Relaxed structures: Aem2 Ta3S2(010) on P-3m1 SiTe2(01-11)

2 cells of Ta3S2(010) on 3 of SiTe2(01-11), with [10-1] along [10-1-1]; the film is strained by +1.1% and +0.8% in the plane and −0.2% along its normal. The learned potential PET-MAD placed the film on the substrate, for up to three pairs of terminations. DFT then relaxed up to 6 Å on each side of the interface, with the rest of the substrate held and the rest of the film rigid, and the same atoms of each slab alone.

The interface (32 S, 12 Si, 48 Ta and 24 Te atoms), relaxed in r2SCAN+rVV10:
116
Lattice="5.6788 7.5335 0 -5.6788 7.5335 0 0 0 43.2" pbc="T T F"
Te -4.447 6.148 7.447
Te -0.661 6.148 7.447
Te 3.124 6.148 7.447
Te 0.557 2.462 8.388
Te -1.336 9.995 8.388
Te 2.45 9.995 8.388
Si -2.55 4.878 8.537
Si 1.236 4.878 8.537
Si -0.657 12.412 8.537
Te -1.956 4.929 11.004
Te 1.83 4.929 11.004
Te -0.063 12.463 11.004
Si 0.124 2.827 11.127
Si -1.769 10.361 11.127
Si 2.017 10.361 11.127
Te -3.716 8.491 11.367
Te 0.07 8.491 11.367
Te 3.856 8.491 11.367
Te 0.105 3.309 13.842
Te -1.84 10.829 13.845
Te 1.955 10.868 13.81
Si -3.688 8.952 13.908
Si 0.118 8.953 14.022
Si 3.879 8.978 14.019
Te 2.016 7.04 14.401
Te -1.84 6.953 14.492
Te 0.145 14.519 14.499
Te 0.086 9.449 16.76
Te 3.858 9.476 16.791
Si -0.039 0.13 16.923
Si -1.677 7.611 16.921
Si 1.986 7.58 16.993
Te 1.945 12.401 17.741
Te -3.679 8.925 17.848
Te -0.84 5.628 18.234
Te -0.866 13.188 18.21
S -0.746 1.12 20.008
S 2.096 6.186 19.995
S -0.64 8.633 20.012
S -3.542 6.159 20.105
Ta -1.383 6.578 21.152
Ta 4.23 6.586 21.161
Ta -4.32 8.178 21.186
S 2.137 2.953 21.286
S -0.696 4.234 21.332
Ta 1.414 8.141 21.267
S 2.12 10.472 21.269
S -0.722 11.77 21.323
Ta -1.458 1.936 22.187
Ta 1.408 5.263 22.188
Ta -1.442 9.461 22.173
Ta 1.378 12.768 22.201
Ta 1.505 2.402 23.607
Ta -1.339 4.792 23.616
Ta -2.852 7.327 23.611
Ta 2.832 7.325 23.63
Ta -0.019 7.391 23.637
Ta 1.503 9.934 23.614
Ta -1.345 12.323 23.615
Ta -0.016 14.928 23.616
Ta -1.458 1.946 25.044
Ta 1.383 5.242 25.045
Ta -1.458 9.48 25.044
Ta 1.383 12.776 25.045
S 2.105 2.95 25.912
S -0.728 4.238 25.914
S 2.105 10.483 25.912
S -0.728 11.771 25.914
Ta -1.443 6.574 26.056
Ta 4.236 6.574 26.056
Ta -4.286 8.146 26.057
Ta 1.393 8.146 26.057
S -0.712 1.12 27.211
S -3.546 6.072 27.213
S 2.132 6.072 27.213
S -0.712 8.653 27.211
S -0.715 6.073 28.615
S -3.557 8.653 28.614
S 2.122 8.653 28.614
S -0.714 13.607 28.615
Ta -4.291 6.574 29.773
Ta 1.387 6.574 29.773
Ta -1.458 8.147 29.773
Ta 4.221 8.147 29.773
S -0.734 2.947 29.913
S 2.106 4.24 29.914
S -0.734 10.481 29.913
S 2.106 11.774 29.914
Ta 1.382 1.947 30.783
Ta -1.46 5.241 30.783
Ta 1.382 9.48 30.783
Ta -1.46 12.774 30.783
Ta -1.344 2.42 32.215
Ta 1.495 4.766 32.217
Ta 0.027 7.33 32.167
Ta -2.812 7.39 32.169
Ta 2.866 7.39 32.169
Ta -1.344 9.954 32.215
Ta 1.495 12.3 32.217
Ta 0.027 14.864 32.167
Ta 1.414 1.947 33.633
Ta -1.424 5.243 33.632
Ta 1.414 9.48 33.633
Ta -1.424 12.776 33.632
Ta -4.257 6.617 34.529
Ta 1.422 6.617 34.529
Ta -1.416 8.102 34.532
Ta 4.262 8.102 34.532
S -0.71 2.9 34.553
S 2.134 4.286 34.554
S -0.71 10.433 34.553
S 2.134 11.82 34.554
S -0.611 6.195 35.825
S -3.45 8.522 35.822
S 2.229 8.522 35.822
S -0.611 13.729 35.825

The strained slab of Aem2 Ta3S2(010) alone (32 S and 48 Ta atoms), relaxed in r2SCAN+rVV10:
80
Lattice="5.6788 7.5335 0 -5.6788 7.5335 0 0 0 30.24" pbc="T T F"
S -0.642 1.031 7.162
S -3.482 6.242 7.162
S 2.197 6.242 7.162
S -0.642 8.565 7.162
S 2.127 2.965 8.476
S -0.712 4.309 8.477
Ta -1.417 6.648 8.454
Ta 4.262 6.648 8.454
Ta -4.256 8.159 8.454
Ta 1.423 8.159 8.454
S 2.127 10.498 8.476
S -0.712 11.842 8.477
Ta -1.433 1.963 9.366
Ta 1.406 5.311 9.367
Ta -1.434 9.496 9.366
Ta 1.406 12.844 9.367
Ta 1.508 2.442 10.812
Ta -1.33 4.832 10.814
Ta -2.855 7.37 10.847
Ta -0.016 7.438 10.847
Ta 2.824 7.37 10.847
Ta 1.508 9.976 10.812
Ta -1.33 12.365 10.814
Ta -0.016 14.971 10.847
Ta -1.459 1.989 12.251
Ta 1.382 5.285 12.251
Ta -1.459 9.523 12.251
Ta 1.382 12.819 12.251
S 2.104 2.993 13.119
S -0.73 4.281 13.121
S 2.104 10.526 13.119
S -0.73 11.815 13.121
Ta -1.444 6.617 13.262
Ta 4.235 6.617 13.262
Ta -4.287 8.189 13.264
Ta 1.392 8.189 13.264
S -0.714 1.163 14.418
S -3.548 6.115 14.419
S 2.131 6.115 14.419
S -0.714 8.697 14.418
S -0.716 6.116 15.822
S -3.558 8.697 15.821
S 2.121 8.697 15.821
S -0.716 13.65 15.822
Ta -4.293 6.618 16.979
Ta 1.386 6.618 16.979
Ta -1.459 8.19 16.98
Ta 4.22 8.19 16.98
S -0.735 2.99 17.12
S 2.105 4.283 17.121
S -0.735 10.524 17.12
S 2.105 11.817 17.121
Ta 1.38 1.99 17.99
Ta -1.461 5.284 17.99
Ta 1.38 9.523 17.99
Ta -1.461 12.818 17.99
Ta -1.345 2.463 19.422
Ta 1.494 4.81 19.424
Ta -2.814 7.433 19.376
Ta 0.025 7.373 19.374
Ta 2.865 7.433 19.376
Ta -1.345 9.997 19.422
Ta 1.494 12.343 19.424
Ta 0.026 14.907 19.374
Ta 1.413 1.99 20.84
Ta -1.425 5.286 20.839
Ta 1.413 9.523 20.84
Ta -1.425 12.819 20.839
Ta -4.258 6.66 21.736
Ta 1.421 6.66 21.736
Ta -1.418 8.145 21.739
Ta 4.261 8.145 21.739
S -0.711 2.943 21.76
S 2.132 4.329 21.761
S -0.711 10.476 21.76
S 2.132 11.863 21.761
S -0.612 6.238 23.032
S -3.451 8.565 23.029
S 2.228 8.565 23.029
S -0.612 13.772 23.032
